Relaxed surfaces of AlInTe2 (R3m)

Miller indices refer to the conventional cell with roughly a = 4.2 Å, c = 27.1 Å. A slab's termination, or an adsorbate's site, needn't be the most stable one. Unless it was free, the lattice is the bulk crystal's, which may come from another functional.

A (0001) slab (2 Al, 2 In and 4 Te atoms), relaxed in r2SCAN with the first 4 atoms held:
8
Lattice="4.2096 0 0 -2.1048 3.6456 0 0 0 28.7608" pbc="T T F"
In 2.105 1.215 11.035
Te 0 0 12.484
Te 0 2.43 16.276
Al 0 0 17.478
Te 0 0 7.171
Al 2.105 1.215 8.374
In 0 0 20.139
Te 0 2.43 21.579

A (11-20) slab (7 Al, 7 In and 14 Te atoms), relaxed in r2SCAN:
28
Lattice="7.2913 0 0 2.4304 9.1065 0 0 0 26.9688" pbc="T T F"
Te 2.523 4.054 6.791
Te 4.864 7.771 7.252
In 7.694 2.659 7.664
Al 0.422 0.004 7.951
In 3.563 2.704 9.065
Al 3.538 0.019 9.215
Te 5.966 4.229 9.193
Te 8.366 7.827 9.397
In 7.193 2.75 11.348
Te 2.375 4.136 11.283
Al 7.193 0.066 11.407
Te 4.781 8.027 11.414
Al 3.554 0.122 13.484
In 3.553 2.778 13.484
Te 6.014 4.204 13.484
Te 8.405 7.989 13.484
Al 7.193 0.066 15.562
In 7.193 2.75 15.621
Te 4.781 8.027 15.555
Te 2.375 4.136 15.686
Te 8.366 7.827 17.572
Al 3.538 0.019 17.753
Te 5.966 4.229 17.776
In 3.563 2.704 17.904
Al 0.422 0.004 19.018
In 7.694 2.659 19.304
Te 4.864 7.771 19.717
Te 2.523 4.054 20.177

A (0 1 -1 11) slab (14 Al, 14 In and 28 Te atoms), relaxed in r2SCAN with the first 24 atoms held:
56
Lattice="8.4192 0 0 2.1048 16.1745 0 0 0 28.9948" pbc="T T F"
Al 2.105 5.249 11.584
Al 6.314 5.249 11.584
Te 4.21 12.586 11.562
Te 8.419 12.586 11.562
In 4.21 9.762 11.733
In 8.419 9.762 11.733
Te 2.105 0.556 13.328
Te 6.314 0.556 13.328
Al 4.21 2.236 13.636
Al 8.419 2.236 13.636
Te 2.105 9.573 13.615
Te 6.314 9.573 13.615
In 2.105 6.749 13.785
In 6.314 6.749 13.785
Te 2.105 13.717 15.38
Te 6.314 13.717 15.38
Te 4.21 6.56 15.667
Te 8.419 6.56 15.667
Al 4.21 15.398 15.689
Al 8.419 15.398 15.689
In 4.21 3.736 15.838
In 8.419 3.736 15.838
Te 4.21 10.704 17.433
Te 8.419 10.704 17.433
In 5.217 13.421 6.725
In 9.427 13.421 6.725
Te 3.858 9.318 7.075
Te 8.068 9.318 7.075
Al 1.723 10.908 7.554
Al 5.933 10.908 7.554
Te 3.105 14.862 8.056
Te 7.314 14.862 8.056
Te 1.981 6.53 9.221
Te 6.19 6.53 9.221
Al 4.067 8.196 9.551
Al 8.276 8.196 9.551
In 2.156 12.523 9.684
In 6.366 12.523 9.684
Te 4.206 3.574 11.263
Te 8.416 3.574 11.263
Al 2.105 12.318 17.635
Al 6.314 12.318 17.635
Te 2.105 3.468 17.718
Te 6.315 3.468 17.718
In 2.105 0.616 17.976
In 6.314 0.616 17.976
Te 4.209 0.34 19.874
Te 8.419 0.34 19.874
In 2.104 13.669 19.891
In 6.314 13.669 19.891
Al 4.209 10.376 20.185
Al 8.419 10.376 20.185
Te 2.104 8.958 20.732
Te 6.314 8.958 20.732
Te 4.209 12.704 21.524
Te 8.418 12.704 21.524

A (01-18) slab (6 Al, 6 In and 12 Te atoms), relaxed in r2SCAN with the first 10 atoms held:
24
Lattice="4.2096 0 0 0 13.3206 0 0 0 28.6898" pbc="T T F"
Te 0 12.605 11.551
In 0 9.84 12.155
Te 0 3.65 12.657
Al 2.105 5.359 12.703
Te 2.105 9.944 14.043
In 2.105 7.18 14.647
Te 2.105 0.99 15.149
Al 0 2.698 15.195
Te 0 7.284 16.535
In 0 4.519 17.139
In 0 12.842 6.938
Te 0 8.754 7.664
Te 2.105 1.367 7.924
Al 2.105 10.469 7.88
In 2.105 12.454 9.694
Te 2.105 6.262 10.176
Al 0 7.957 10.239
Al 2.105 0.037 17.65
Te 0 11.739 17.87
Te 2.105 4.58 19.063
In 2.105 1.806 19.613
Al 0 11.991 20.617
Te 0 1.221 21.42
Te 2.105 10.717 21.454
